Relaxed structures: GaAs/In0.1875Al0.0625Ga0.75As0.625P0.375 on GaAs(001)

Each layer is strained to the substrate's lattice, and an alloy is one quasirandom cell.

Bulk In0.1875Al0.0625Ga0.75As0.625P0.375, strained in its (001) plane (1 Al, 10 As, 12 Ga, 3 In and 6 P atoms), relaxed in r2SCAN+rVV10:
32
Lattice="7.9917 0 0 0 7.9917 0 0 0 11.3064" pbc="T T T"
Ga 4.043 4.03 0.61
In 4.038 7.963 0.627
Al 7.942 0.026 0.671
Ga 7.945 3.981 0.666
As 2.015 4.065 2.002
As 5.976 3.998 2.125
As 1.912 7.917 2.093
As 6.071 0.016 2.213
Ga 1.986 5.97 3.542
Ga 6.001 5.983 3.539
In 2.04 2.017 3.604
Ga 5.96 2.021 3.604
As 4.019 5.991 4.95
As 7.966 5.977 4.968
P 4.105 1.998 5.06
As 7.895 2.004 5.077
Ga 4.078 0.017 6.378
Ga 4.082 3.976 6.374
Ga 7.916 4.023 6.419
Ga 7.917 7.955 6.425
As 2.005 4.064 7.684
As 2.015 7.915 7.716
P 5.996 3.995 7.795
P 5.981 7.99 7.82
Ga 5.959 5.975 9.114
In 1.975 2.012 9.239
Ga 6.002 2.017 9.165
Ga 2.034 5.968 9.176
P 4.022 5.903 10.469
P 4.108 2.095 10.572
As 7.962 5.998 10.551
P 7.869 2 10.655

A superlattice of the two layers (2 Al, 41 As, 41 Ga, 5 In and 7 P atoms), relaxed in r2SCAN:
96
Lattice="7.9917 0 0 0 7.9917 0 0 0 33.9136" pbc="T T T"
Ga 4.011 0.023 0.708
Ga 4.011 3.975 0.718
Ga 7.983 7.978 0.747
Ga 7.983 4.011 0.79
As 2.01 0.008 2.125
As 2.018 3.99 2.142
As 5.979 4.013 2.169
As 5.987 7.975 2.151
Ga 2.002 1.996 3.55
Ga 5.992 1.995 3.546
Ga 2.011 5.998 3.536
Ga 5.983 5.998 3.577
As 0 1.997 4.953
As 3.997 1.996 4.959
As 0.01 5.995 4.952
As 3.987 5.996 4.972
Ga 0.002 0 6.363
Ga 3.994 0.003 6.368
Ga 0.003 3.996 6.363
Ga 3.994 3.993 6.368
As 1.999 0.001 7.772
As 1.998 3.994 7.777
As 5.994 3.996 7.774
As 5.992 7.991 7.769
Ga 2.001 1.994 9.181
Ga 5.991 1.994 9.18
Ga 2.001 5.997 9.182
Ga 5.991 5.997 9.181
As 0.001 1.986 10.577
As 3.994 1.995 10.595
As 0 6.005 10.581
As 3.996 5.996 10.597
Ga 0.001 0.002 12.005
Ga 3.994 0.001 12.013
Ga 0.001 3.993 11.955
Ga 3.994 3.995 12.004
As 5.998 0.007 13.418
As 1.971 3.997 13.383
As 6.019 3.988 13.374
As 1.992 7.991 13.427
Ga 1.975 2.019 14.812
Ga 6.013 2.019 14.818
Ga 1.967 5.973 14.817
Ga 6.018 5.973 14.784
As 4.01 5.903 16.144
As 3.99 2.089 16.175
As 0.002 1.995 16.269
As 7.969 5.995 16.258
Ga 4.008 4.012 17.658
Ga 7.979 3.999 17.68
In 4.009 7.977 17.666
Al 7.976 7.987 17.689
As 5.985 3.978 19.114
As 2.007 4.073 19.059
As 1.908 7.903 19.148
As 6.078 0.025 19.201
Ga 6.002 5.979 20.522
In 2.032 2.015 20.633
Ga 5.973 2.018 20.611
Ga 1.987 5.968 20.591
As 4.035 5.989 21.958
As 7.952 5.975 21.977
P 4.112 1.997 22.061
As 7.892 2.003 22.096
Ga 4.084 0.017 23.377
Ga 4.087 3.973 23.374
Ga 7.911 4.024 23.427
Ga 7.912 7.951 23.431
As 2.007 4.065 24.68
As 2.017 7.914 24.709
P 5.98 0 24.818
P 5.993 3.994 24.795
Ga 5.955 5.977 26.1
In 1.975 2.011 26.233
Ga 6 2.015 26.154
Ga 2.034 5.971 26.167
P 4.024 5.908 27.452
As 7.956 6 27.531
P 7.863 2.001 27.64
P 4.111 2.094 27.56
Ga 4.051 4.035 28.891
Ga 7.937 3.984 28.947
In 4.05 7.963 28.919
Al 7.932 0.025 28.954
As 2.015 4.069 30.254
As 5.975 4.009 30.415
As 1.909 7.917 30.351
As 6.076 0.009 30.516
In 2.039 2.024 31.842
Ga 1.981 5.968 31.783
Ga 5.956 2.03 31.883
Ga 6.006 5.98 31.856
As 3.979 5.99 33.215
P 4.084 2.005 33.314
As 7.911 2.022 33.325
As 0.016 5.969 33.251
